Relaxed structures from a DFT study of these cases:
- the reaction O-H* + MoO2Cl2 → O-MoO2Cl* + HCl at a full inhibitor layer of butylphosphonic acid (bound by BuPO3H2 + OH* → PC4H10O3* + H2O; 5.4 per nm²), less one molecule per cell, on amorphous Al2O3 with 7.2 OH per nm²
- MoO2Cl2 adsorbed on a full inhibitor layer of butylphosphonic acid (bound by BuPO3H2 + OH* → PC4H10O3* + H2O; 5.4 per nm²), less one molecule per cell, on amorphous Al2O3 with 7.2 OH per nm²
- the reaction [C4H9O3P]H* + MoO2Cl2 → [C4H9O3P]MoO2Cl* + HCl at a full inhibitor layer of butylphosphonic acid (bound by BuPO3H2 + OH* → PC4H10O3* + H2O; 5.4 per nm²), less one molecule per cell, on amorphous Al2O3 with 7.2 OH per nm²
- the reaction O-H* + MoO2Cl2 → O-MoO2Cl* + HCl at a full inhibitor layer of butylphosphonic acid (bound by BuPO3H2 + OH* → PC4H10O3* + H2O; 5.4 per nm²) on amorphous Al2O3 with 7.2 OH per nm²
- the reaction [C4H9O3P]H* + MoO2Cl2 → [C4H9O3P]MoOCl2(OH)* at a full inhibitor layer of butylphosphonic acid (bound by BuPO3H2 + OH* → PC4H10O3* + H2O; 5.4 per nm²) on amorphous Al2O3 with 7.2 OH per nm²
- MoO2Cl2 adsorbed on a full inhibitor layer of butylphosphonic acid (bound by BuPO3H2 + OH* → PC4H10O3* + H2O; 5.4 per nm²) on amorphous Al2O3 with 7.2 OH per nm²

They can include metastable forms and reference structures, such as a clean host or a free molecule. Learned potentials proposed many of the starting structures, and made any amorphous part.

A slab (Al36C24Cl2H68MoO75P6), relaxed in r2SCAN+rVV10 with the first 52 atoms held:
212
Lattice="10.3634 0 0 -0.0736 10.699 0 0 0 35" pbc="T T F"
H 0.559 4.656 6
H 9.607 0.713 6.199
H 5.632 10.403 6.731
O 0.467 5.129 6.829
O 9.748 10.666 6.761
H 9.216 6.821 7.071
O 5.081 10.394 7.52
H 5.85 3.325 7.611
H 1.074 0.032 7.696
O 8.667 6.339 7.703
O 9.895 2.857 7.856
O 7.309 9.059 7.923
O 7.394 1.112 8.008
O 5.21 2.731 8.013
O 2.407 3.369 8.13
Al 9.449 4.684 8.081
Al 1.776 5.05 8.104
O 2.843 6.349 8.106
Al 8.641 10.293 8.097
O 1.708 0.529 8.281
Al 1.059 2.227 8.485
Al 5.694 1.061 8.626
O 7.882 4.029 8.639
O 9.609 8.793 8.656
Al 8.473 2.212 8.85
Al 5.698 9.097 8.78
Al 8.071 7.672 8.858
O 3.776 9.044 9.201
Al 3.864 3.176 9.336
O 0.419 4.942 9.326
O 9.387 0.712 9.424
Al 3.141 7.388 9.432
O 4.031 1.361 9.509
O 6.329 7.542 9.528
Al 2.936 10.63 9.5
O 5.972 10.427 9.972
Al 6.879 4.149 10.114
O 0.801 2.328 10.245
O 5.134 4.168 10.174
Al 10.305 8.272 10.16
O 1.593 7.613 10.329
O 9.011 7.104 10.36
O 7.605 2.534 10.503
O 2.728 4.054 10.619
Al 0.226 0.58 10.739
O 4.096 6.629 10.674
Al 0.954 4.024 10.781
O 1.936 10.629 10.955
O 7.274 5.504 11.122
Al 5.875 6.843 11.183
O 9.971 9.604 11.252
Al 4.009 4.947 11.604
Al 8.901 5.941 11.701
Al 5.875 10.212 11.691
O 10.037 4.53 11.931
Al 8.235 1.935 12.05
Al 1.991 7.285 12.1
O 6.253 8.472 12.152
O 9.889 1.355 12.255
O 4.413 0.153 12.354
O 7.179 0.533 12.508
O 4.609 3.429 12.628
O 2.459 5.629 12.589
O 5.236 5.892 12.645
Al 2.541 10.349 12.646
O 0.302 7.469 12.677
Al 10.08 9.163 12.91
Al 4.163 1.796 13.12
O 2.778 8.557 13.097
O 7.759 3.226 13.208
O 2.479 1.45 13.315
O 8.592 5.999 13.448
O 0.894 10.281 13.469
Al 6.068 3.523 13.711
Al 0.734 1.334 13.798
Al 9.451 4.378 13.829
Al 6.994 8.458 13.79
O 8.714 8.647 13.847
Al 6.891 0.732 14.273
O 5.545 1.859 14.282
Al 2.105 5.364 14.304
Al 4.992 6.095 14.343
O 10.295 2.813 14.356
Al 9.765 7.032 14.421
O 0.41 5.496 14.585
O 6.227 9.822 14.658
O 6.159 7.31 14.82
O 3.344 6.601 14.87
O 5.758 4.645 15.006
Al 2.611 8.266 15.046
O 8.331 1.001 15.128
O 2.792 3.952 15.084
O 0.816 8.128 15.13
O 3.515 9.926 15.291
Al 9.062 2.474 15.619
O 8.563 4.148 15.551
H 2.876 10.6 15.611
O 1.093 0.765 15.69
H 6.577 6.901 15.682
H 0.504 8.356 16.018
O 8.947 7.254 16.054
Al 5.166 9.787 16.052
H 8.902 10.409 16.223
H 8.947 4.61 16.366
P 3.079 3.775 16.588
O 3.193 2.234 16.798
O 6.906 6.114 16.821
O 6.637 2.709 16.852
Al 6.125 4.466 16.857
O 9.558 10.21 16.942
O 5.913 0.359 16.993
P 0.286 0.731 16.973
O 2.593 8.162 16.965
O 9.856 2.041 17.146
O 4.351 4.432 17.075
O 5.042 8.46 17.166
H 0.807 4.083 17.278
P 8.356 6.545 17.278
H 1.787 5.541 17.418
H 3.847 2.076 17.591
C 1.781 4.458 17.587
O 9.151 5.36 17.733
P 6.156 1.622 17.837
P 3.762 8.032 17.959
H 7.824 8.691 18.202
H 2.165 0.991 18.32
C 1.243 0.422 18.427
H 1.429 10.066 18.356
H 8.204 0.707 18.615
O 4.867 1.953 18.583
O 3.902 6.663 18.558
C 8.095 7.716 18.616
O 6.48 4.444 18.692
H 3.709 10.207 18.953
C 7.411 1.297 19.073
C 2.07 4.156 19.059
H 7.211 7.341 19.146
H 10.072 8.423 19.142
H 1.899 3.092 19.249
H 7.847 2.274 19.304
H 3.125 4.348 19.265
C 3.528 9.192 19.317
H 4.68 6.322 19.527
C 9.279 7.802 19.577
H 2.466 9.124 19.561
H 0.055 1.724 19.679
H 9.71 6.806 19.693
C 0.563 0.757 19.76
H 1.37 6.041 19.766
H 5.01 2.857 19.897
H 0.179 4.757 19.893
H 10.15 0.016 19.971
C 1.242 4.984 20.026
P 6.106 4.681 20.128
H 6.735 10.236 20.163
C 6.846 0.618 20.327
O 5.349 5.991 20.364
H 5.281 8.454 20.399
H 5.813 0.929 20.487
C 4.315 8.92 20.609
H 2.333 1.561 20.677
O 5.248 3.47 20.658
H 8.137 5.626 20.82
H 8.483 9.346 20.845
C 1.563 0.818 20.916
H 8.195 3.881 20.875
C 8.882 8.336 20.947
H 2.018 10.565 21.004
C 7.576 4.744 21.141
H 3.25 7.123 21.138
H 4.536 9.881 21.082
H 8.055 7.731 21.339
H 8.673 0.641 21.48
C 1.687 4.755 21.462
C 7.627 0.931 21.596
H 2.736 5.035 21.588
C 3.537 8.067 21.605
H 0.478 8.987 21.581
H 7.628 2.014 21.748
H 1.602 3.701 21.737
C 10.04 8.334 21.93
H 2.605 8.583 21.855
H 0.104 7.334 22.035
H 0.312 2.06 22.193
H 1.092 5.336 22.17
C 0.919 1.153 22.253
H 0.268 0.348 22.597
C 7.303 4.78 22.642
H 5.263 7.301 22.649
H 6.931 9.865 22.698
C 7.03 0.252 22.82
H 6.757 3.876 22.933
H 6.643 5.623 22.874
C 4.324 7.806 22.879
H 9.736 8.675 22.922
H 6.003 0.59 22.985
H 1.679 1.313 23.021
H 9.135 5.781 23.156
H 9.226 4.032 23.256
H 4.559 8.742 23.394
C 8.578 4.891 23.468
H 3.758 7.178 23.571
H 7.605 0.476 23.722
Cl 3.976 3.684 23.971
O 1.647 5.81 24.727
O 0.913 3.22 24.86
C 8.288 4.963 24.96
Mo 2.175 4.28 25.171
H 7.659 5.826 25.192
H 7.763 4.067 25.3
H 9.206 5.053 25.543
Cl 2.629 4.263 27.374

A slab (Al36C24Cl2H68MoO75P6), relaxed in r2SCAN+rVV10 with the first 52 atoms held:
212
Lattice="10.3634 0 0 -0.0736 10.699 0 0 0 35" pbc="T T F"
H 0.559 4.656 6
H 9.607 0.713 6.199
H 5.632 10.403 6.731
O 0.467 5.129 6.829
O 9.748 10.666 6.761
H 9.216 6.821 7.071
O 5.081 10.394 7.52
H 5.85 3.325 7.611
H 1.074 0.032 7.696
O 8.667 6.339 7.703
O 9.895 2.857 7.856
O 7.309 9.059 7.923
O 7.394 1.112 8.008
O 5.21 2.731 8.013
O 2.407 3.369 8.13
Al 9.449 4.684 8.081
Al 1.776 5.05 8.104
O 2.843 6.349 8.106
Al 8.641 10.293 8.097
O 1.708 0.529 8.281
Al 1.059 2.227 8.485
Al 5.694 1.061 8.626
O 7.882 4.029 8.639
O 9.609 8.793 8.656
Al 8.473 2.212 8.85
Al 5.698 9.097 8.78
Al 8.071 7.672 8.858
O 3.776 9.044 9.201
Al 3.864 3.176 9.336
O 0.419 4.942 9.326
O 9.387 0.712 9.424
Al 3.141 7.388 9.432
O 4.031 1.361 9.509
O 6.329 7.542 9.528
Al 2.936 10.63 9.5
O 5.972 10.427 9.972
Al 6.879 4.149 10.114
O 0.801 2.328 10.245
O 5.134 4.168 10.174
Al 10.305 8.272 10.16
O 1.593 7.613 10.329
O 9.011 7.104 10.36
O 7.605 2.534 10.503
O 2.728 4.054 10.619
Al 0.226 0.58 10.739
O 4.096 6.629 10.674
Al 0.954 4.024 10.781
O 1.936 10.629 10.955
O 7.274 5.504 11.122
Al 5.875 6.843 11.183
O 9.971 9.604 11.252
Al 4.009 4.947 11.604
Al 8.901 5.94 11.696
Al 5.877 10.209 11.691
O 10.037 4.53 11.928
Al 8.233 1.938 12.053
Al 1.991 7.286 12.101
O 6.256 8.471 12.154
O 9.887 1.356 12.253
O 4.414 0.151 12.354
O 7.176 0.535 12.508
O 4.611 3.433 12.629
O 2.462 5.629 12.59
O 5.236 5.894 12.649
Al 2.541 10.348 12.646
O 0.302 7.471 12.678
Al 10.081 9.165 12.912
Al 4.164 1.798 13.112
O 2.775 8.557 13.098
O 7.759 3.227 13.22
O 2.479 1.459 13.294
O 8.593 5.999 13.44
O 0.892 10.287 13.472
Al 6.064 3.526 13.719
Al 0.74 1.345 13.786
Al 9.456 4.385 13.82
Al 6.995 8.455 13.794
O 8.714 8.651 13.85
Al 6.881 0.729 14.272
O 5.539 1.86 14.281
O 10.287 2.817 14.344
Al 2.109 5.362 14.304
Al 4.991 6.094 14.349
Al 9.767 7.028 14.414
O 0.415 5.495 14.575
O 6.217 9.819 14.654
O 6.161 7.306 14.826
O 3.341 6.602 14.876
O 5.753 4.644 15.018
O 8.321 1.007 15.126
O 2.781 3.949 15.097
O 0.81 8.128 15.134
Al 2.605 8.265 15.059
O 3.495 9.932 15.284
Al 9.05 2.485 15.603
O 8.576 4.169 15.563
H 2.849 10.605 15.596
O 1.15 0.803 15.676
H 6.568 6.906 15.69
O 8.94 7.198 16.028
H 0.488 8.381 16.011
Al 5.146 9.802 16.041
H 8.941 10.456 16.157
H 8.967 4.624 16.364
P 3.065 3.794 16.605
O 3.188 2.259 16.839
P 0.32 0.756 16.944
O 6.638 2.725 16.865
Al 6.105 4.472 16.883
O 6.885 6.11 16.857
O 9.602 10.23 16.869
O 5.886 0.389 16.96
O 2.586 8.174 16.981
O 9.869 2.054 17.11
O 4.333 4.466 17.082
O 5.031 8.485 17.164
H 0.798 4.055 17.333
P 8.335 6.566 17.289
H 1.722 5.556 17.39
H 3.844 2.1 17.625
C 1.764 4.48 17.6
P 6.158 1.624 17.836
O 9.128 5.423 17.834
H 7.696 8.747 17.87
P 3.757 8.069 17.978
H 2.221 0.871 18.314
C 1.219 0.469 18.444
H 8.225 0.689 18.495
C 8.06 7.898 18.454
H 1.227 10.085 18.522
O 4.884 1.944 18.611
O 3.915 6.715 18.606
O 6.428 4.405 18.729
H 10.217 7.956 18.778
C 7.433 1.218 19.027
H 3.762 10.26 18.952
C 2.117 4.25 19.069
H 7.234 7.589 19.104
H 3.142 4.577 19.233
H 2.093 3.18 19.293
C 9.294 8.266 19.286
C 3.544 9.255 19.323
H 7.861 2.166 19.37
H 9.349 9.353 19.375
H 0.288 2.112 19.499
H 4.727 6.372 19.584
H 2.481 9.231 19.569
C 0.556 1.068 19.687
H 1.201 6.054 19.743
H 6.514 10.099 19.786
H 9.979 0.553 19.877
H 4.9 2.862 19.916
H 0.199 4.639 19.984
C 1.231 5.001 20.048
C 6.871 0.381 20.179
P 6.041 4.657 20.158
O 5.399 6.031 20.395
H 5.258 8.436 20.411
H 5.951 0.844 20.545
H 8.326 4.888 20.603
H 9.27 6.556 20.56
C 4.325 8.966 20.617
O 5.044 3.534 20.652
C 9.23 7.641 20.67
H 2.336 1.603 20.764
C 1.445 0.987 20.922
H 8.661 10.408 21.028
H 8.256 7.876 21.107
H 4.6 9.92 21.066
H 1.742 10.665 21.057
C 7.485 4.533 21.204
H 3.121 7.275 21.173
H 0.947 7.801 21.192
C 7.82 0.203 21.357
H 7.649 3.465 21.381
C 1.787 4.877 21.459
H 2.824 5.218 21.49
C -0.021 8.097 21.593
C 3.505 8.188 21.636
H 8.117 1.187 21.732
H -0.015 9.184 21.709
H 1.789 3.837 21.79
H 2.634 8.796 21.901
H 0.188 2.373 22.033
C 0.717 1.428 22.187
H 1.218 5.46 22.186
H 6.912 9.066 22.166
H 7.295 6.351 22.333
H 10.341 0.688 22.498
O 4.135 1.303 22.524
C 7.391 5.28 22.531
C 7.147 10.081 22.49
H 10.251 7.659 22.59
H 5.135 7.222 22.681
H 6.212 10.515 22.846
H 9.509 5.287 22.856
C 4.267 7.844 22.905
H 1.414 1.567 23.016
H 6.481 4.99 23.066
H 7.832 10.015 23.339
O 6.452 2.413 23.396
C 8.603 5.03 23.415
H 4.615 8.748 23.413
H 8.672 3.959 23.636
H 3.632 7.296 23.604
Mo 4.837 2.168 23.779
Cl 3.825 4.141 24.117
H 8.496 6.902 24.502
C 8.545 5.829 24.709
H 7.656 5.567 25.289
H 9.42 5.648 25.336
Cl 4.713 0.926 25.65

A slab (Al36C24Cl2H68MoO75P6), relaxed in r2SCAN+rVV10 with the first 52 atoms held:
212
Lattice="10.3634 0 0 -0.0736 10.699 0 0 0 35" pbc="T T F"
H 0.559 4.656 6
H 9.607 0.713 6.199
H 5.632 10.403 6.731
O 0.467 5.129 6.829
O 9.748 10.666 6.761
H 9.216 6.821 7.071
O 5.081 10.394 7.52
H 5.85 3.325 7.611
H 1.074 0.032 7.696
O 8.667 6.339 7.703
O 9.895 2.857 7.856
O 7.309 9.059 7.923
O 7.394 1.112 8.008
O 5.21 2.731 8.013
O 2.407 3.369 8.13
Al 9.449 4.684 8.081
Al 1.776 5.05 8.104
O 2.843 6.349 8.106
Al 8.641 10.293 8.097
O 1.708 0.529 8.281
Al 1.059 2.227 8.485
Al 5.694 1.061 8.626
O 7.882 4.029 8.639
O 9.609 8.793 8.656
Al 8.473 2.212 8.85
Al 5.698 9.097 8.78
Al 8.071 7.672 8.858
O 3.776 9.044 9.201
Al 3.864 3.176 9.336
O 0.419 4.942 9.326
O 9.387 0.712 9.424
Al 3.141 7.388 9.432
O 4.031 1.361 9.509
O 6.329 7.542 9.528
Al 2.936 10.63 9.5
O 5.972 10.427 9.972
Al 6.879 4.149 10.114
O 0.801 2.328 10.245
O 5.134 4.168 10.174
Al 10.305 8.272 10.16
O 1.593 7.613 10.329
O 9.011 7.104 10.36
O 7.605 2.534 10.503
O 2.728 4.054 10.619
Al 0.226 0.58 10.739
O 4.096 6.629 10.674
Al 0.954 4.024 10.781
O 1.936 10.629 10.955
O 7.274 5.504 11.122
Al 5.875 6.843 11.183
O 9.971 9.604 11.252
Al 4.009 4.947 11.604
Al 8.901 5.94 11.7
Al 5.878 10.212 11.691
O 10.037 4.531 11.93
Al 8.235 1.936 12.051
Al 1.992 7.285 12.101
O 6.255 8.473 12.154
O 9.889 1.355 12.255
O 4.415 0.152 12.353
O 7.18 0.533 12.511
O 4.607 3.432 12.631
O 2.459 5.627 12.591
O 5.237 5.892 12.643
Al 2.543 10.346 12.645
O 0.304 7.471 12.679
Al 10.082 9.165 12.91
Al 4.165 1.796 13.118
O 2.78 8.556 13.097
O 7.758 3.227 13.208
O 2.482 1.451 13.31
O 8.591 6.001 13.446
O 0.896 10.282 13.468
Al 6.067 3.525 13.714
Al 0.739 1.336 13.793
Al 9.449 4.38 13.828
Al 6.995 8.462 13.792
O 8.716 8.65 13.849
Al 6.891 0.734 14.276
O 5.544 1.86 14.281
Al 2.103 5.362 14.307
Al 4.992 6.098 14.341
O 10.297 2.813 14.35
Al 9.768 7.033 14.418
O 0.407 5.497 14.583
O 6.23 9.825 14.666
O 6.158 7.313 14.818
O 3.344 6.597 14.868
O 5.752 4.648 15.008
O 8.328 1.006 15.138
O 2.764 3.953 15.112
O 0.821 8.128 15.136
Al 2.615 8.26 15.054
O 3.511 9.919 15.297
O 8.564 4.146 15.548
Al 9.071 2.476 15.618
H 2.871 10.596 15.608
O 1.111 0.77 15.683
H 6.576 6.906 15.681
O 8.953 7.25 16.05
H 0.503 8.356 16.021
Al 5.163 9.79 16.056
H 8.911 10.421 16.212
H 8.945 4.609 16.365
P 3.066 3.786 16.614
O 3.188 2.247 16.827
O 6.907 6.12 16.818
O 6.62 2.725 16.856
Al 6.112 4.479 16.86
O 9.571 10.213 16.926
O 5.876 0.381 16.991
P 0.302 0.732 16.964
O 2.61 8.141 16.975
O 9.874 2.042 17.141
O 4.34 4.453 17.077
O 5.056 8.464 17.172
P 8.359 6.543 17.274
H 0.802 4.086 17.35
H 1.784 5.544 17.487
H 3.839 2.092 17.623
C 1.782 4.459 17.642
O 9.147 5.355 17.732
P 6.141 1.636 17.839
P 3.78 8.029 17.972
H 7.854 8.696 18.195
H 2.172 0.985 18.331
H 1.439 10.056 18.344
C 1.251 0.412 18.42
H 8.207 0.725 18.571
O 4.869 1.974 18.609
O 3.937 6.67 18.59
C 8.118 7.72 18.61
O 6.467 4.469 18.694
H 3.698 10.212 18.946
C 7.412 1.297 19.05
C 2.109 4.136 19.104
H 7.235 7.357 19.149
H 10.105 8.412 19.118
H 7.842 2.273 19.293
H 1.938 3.071 19.286
H 3.172 4.317 19.279
C 3.536 9.198 19.319
H 4.717 6.337 19.579
C 9.314 7.792 19.557
H 2.476 9.114 19.57
C 0.545 0.732 19.742
H 0.049 1.705 19.663
H 9.74 6.791 19.658
H 5.037 2.863 19.935
H 1.455 6.015 19.875
H 10.046 10.694 19.919
H 0.259 4.738 20.035
P 6.133 4.693 20.141
C 1.329 4.955 20.121
H 6.809 10.208 20.132
C 6.873 0.589 20.299
O 5.383 6.004 20.409
H 5.305 8.492 20.398
H 5.83 0.86 20.464
C 4.338 8.957 20.608
H 2.292 1.506 20.736
O 5.29 3.481 20.688
H 8.236 3.875 20.786
H 8.192 5.621 20.8
C 1.51 0.762 20.927
C 8.933 8.314 20.935
H 8.593 9.348 20.857
H 1.96 10.507 21.01
C 7.635 4.732 21.108
H 4.556 9.929 21.056
H 3.324 7.153 21.235
H 8.07 7.746 21.304
H 8.72 0.769 21.39
C 1.844 4.694 21.53
C 7.656 0.935 21.557
H 2.912 4.916 21.59
C 3.583 8.132 21.643
H 0.552 8.846 21.612
H 7.542 2.007 21.747
H 1.716 3.644 21.811
C 10.079 8.221 21.929
H 2.637 8.636 21.865
H 0.089 7.197 21.999
C 0.819 1.062 22.248
H 0.268 2.006 22.203
H 1.329 5.301 22.278
H 0.106 0.279 22.512
C 7.429 4.702 22.62
H 7.229 9.779 22.633
C 7.193 0.157 22.779
H 5.299 7.422 22.752
H 6.806 3.838 22.883
H 6.869 5.588 22.937
C 4.374 7.976 22.932
H 9.781 8.545 22.929
H 6.138 0.35 22.982
O 4.004 1.703 23.023
H 9.314 3.756 23.016
H 1.541 1.133 23.061
H 9.354 5.502 23.139
H 4.639 8.952 23.347
C 8.748 4.622 23.377
H 7.764 0.436 23.668
H 3.798 7.439 23.688
Cl 4.186 4.665 24.328
Mo 3.97 2.442 24.529
C 8.553 4.516 24.882
H 7.958 3.634 25.134
O 2.474 2.091 25.2
H 8.026 5.391 25.273
H 9.506 4.436 25.406
Cl 5.583 1.562 25.825

A slab (Al36C24H68O73P6), relaxed in r2SCAN+rVV10 with the first 52 atoms held:
207
Lattice="10.3634 0 0 -0.0736 10.699 0 0 0 32.5" pbc="T T F"
H 0.559 4.656 6
H 9.607 0.713 6.199
H 5.632 10.403 6.731
O 0.467 5.129 6.829
O 9.748 10.666 6.761
H 9.216 6.821 7.071
O 5.081 10.394 7.52
H 5.85 3.325 7.611
H 1.074 0.032 7.696
O 8.667 6.339 7.703
O 9.895 2.857 7.856
O 7.309 9.059 7.923
O 7.394 1.112 8.008
O 5.21 2.731 8.013
O 2.407 3.369 8.13
Al 9.449 4.684 8.081
Al 1.776 5.05 8.104
O 2.843 6.349 8.106
Al 8.641 10.293 8.097
O 1.708 0.529 8.281
Al 1.059 2.227 8.485
Al 5.694 1.061 8.626
O 7.882 4.029 8.639
O 9.609 8.793 8.656
Al 8.473 2.212 8.85
Al 5.698 9.097 8.78
Al 8.071 7.672 8.858
O 3.776 9.044 9.201
Al 3.864 3.176 9.336
O 0.419 4.942 9.326
O 9.387 0.712 9.424
Al 3.141 7.388 9.432
O 4.031 1.361 9.509
O 6.329 7.542 9.528
Al 2.936 10.63 9.5
O 5.972 10.427 9.972
Al 6.879 4.149 10.114
O 0.801 2.328 10.245
O 5.134 4.168 10.174
Al 10.305 8.272 10.16
O 1.593 7.613 10.329
O 9.011 7.104 10.36
O 7.605 2.534 10.503
O 2.728 4.054 10.619
Al 0.226 0.58 10.739
O 4.096 6.629 10.674
Al 0.954 4.024 10.781
O 1.936 10.629 10.955
O 7.274 5.504 11.122
Al 5.875 6.843 11.183
O 9.971 9.604 11.252
Al 4.009 4.947 11.604
Al 8.901 5.941 11.697
Al 5.877 10.21 11.691
O 10.037 4.531 11.929
Al 8.234 1.939 12.053
Al 1.991 7.285 12.101
O 6.259 8.468 12.149
O 9.889 1.357 12.254
O 4.413 0.15 12.351
O 7.178 0.536 12.504
O 4.609 3.432 12.63
O 2.462 5.628 12.591
O 5.236 5.893 12.648
Al 2.541 10.347 12.646
O 0.303 7.471 12.678
Al 10.083 9.164 12.911
Al 4.164 1.796 13.112
O 2.775 8.557 13.098
O 7.759 3.228 13.22
O 2.479 1.456 13.301
O 8.592 6.001 13.443
O 0.893 10.286 13.471
Al 6.063 3.524 13.718
Al 0.738 1.342 13.789
Al 9.457 4.387 13.824
Al 6.998 8.45 13.787
O 8.717 8.65 13.851
Al 6.886 0.729 14.269
O 5.541 1.857 14.278
O 10.29 2.818 14.347
Al 2.108 5.364 14.307
Al 4.991 6.095 14.347
Al 9.765 7.031 14.42
O 0.413 5.499 14.578
O 6.219 9.816 14.636
O 6.165 7.304 14.823
O 3.343 6.603 14.874
O 5.749 4.644 15.015
O 8.329 1.005 15.119
O 2.775 3.955 15.108
O 0.812 8.129 15.137
Al 2.607 8.265 15.057
O 3.499 9.931 15.283
Al 9.054 2.483 15.607
O 8.58 4.168 15.566
H 2.857 10.605 15.599
O 1.132 0.791 15.68
H 6.572 6.902 15.688
O 8.939 7.213 16.039
H 0.492 8.377 16.016
Al 5.154 9.792 16.026
H 8.932 10.442 16.166
H 8.969 4.626 16.367
P 3.059 3.793 16.616
O 3.167 2.255 16.839
O 6.64 2.717 16.836
O 6.888 6.107 16.85
O 5.925 0.37 16.939
Al 6.109 4.467 16.871
O 9.587 10.222 16.885
P 0.308 0.747 16.952
O 2.595 8.167 16.978
O 9.864 2.048 17.121
O 4.336 4.448 17.092
O 5.042 8.476 17.148
H 0.795 4.06 17.344
P 8.334 6.569 17.295
H 1.72 5.559 17.401
H 3.842 2.082 17.605
C 1.761 4.484 17.614
P 6.174 1.613 17.808
O 9.132 5.425 17.83
H 7.678 8.738 17.914
P 3.773 8.059 17.969
H 2.223 0.845 18.298
C 1.222 0.444 18.441
H 8.206 0.628 18.506
C 8.037 7.878 18.484
H 1.23 10.057 18.498
O 4.89 1.914 18.574
O 3.94 6.711 18.601
O 6.456 4.386 18.708
H 10.177 7.877 18.911
H 3.782 10.256 18.929
C 7.454 1.238 19.007
C 2.107 4.26 19.087
H 7.198 7.545 19.104
H 7.936 2.186 19.264
H 2.096 3.188 19.31
H 3.127 4.598 19.254
C 3.56 9.254 19.305
C 9.242 8.236 19.362
H 9.332 9.323 19.417
H 0.32 2.069 19.547
H 2.497 9.233 19.545
H 4.779 6.369 19.589
C 0.59 1.022 19.71
H 4.855 2.871 19.826
H 1.177 6.053 19.769
H 10.02 0.502 19.919
H 6.452 10.238 19.93
H 0.181 4.634 19.993
P 6.03 4.623 20.13
C 1.212 4.999 20.067
C 6.882 0.526 20.234
O 5.454 6.026 20.379
H 5.284 8.478 20.41
H 6.004 1.07 20.592
O 4.965 3.549 20.563
C 4.328 8.971 20.607
H 2.411 1.52 20.742
H 8.305 4.79 20.664
H 9.064 6.575 20.69
C 9.1 7.664 20.765
C 1.514 0.915 20.921
H 1.791 10.584 21.031
H 3.18 7.227 21.102
H 4.565 9.929 21.077
H 8.594 10.4 21.115
C 7.437 4.404 21.207
H 8.132 7.979 21.175
H 7.58 3.322 21.294
H 0.818 7.705 21.324
C 7.856 0.375 21.395
C 1.753 4.87 21.485
H 2.785 5.223 21.536
H 8.325 1.342 21.607
C 3.517 8.142 21.593
C 10.225 8.068 21.699
H 1.765 3.829 21.811
H 10.297 9.156 21.79
H 2.616 8.706 21.852
H 0.324 2.307 22.093
C 0.836 1.349 22.215
H 1.165 5.442 22.206
H 0.089 0.62 22.533
H 7.202 6.117 22.482
H 6.685 9.55 22.48
C 7.317 5.035 22.59
H 5.181 7.24 22.636
H 10.086 7.66 22.703
C 7.112 10.54 22.653
H 9.437 5.048 22.908
C 4.276 7.804 22.866
H 6.374 0.499 22.976
H 1.559 1.459 23.025
H 6.411 4.675 23.09
H 4.564 8.71 23.406
C 8.538 4.738 23.452
H 3.666 7.196 23.538
H 7.824 10.456 23.477
H 8.628 3.654 23.592
H 8.417 6.519 24.677
C 8.483 5.436 24.802
H 7.607 5.118 25.373
H 9.369 5.221 25.402
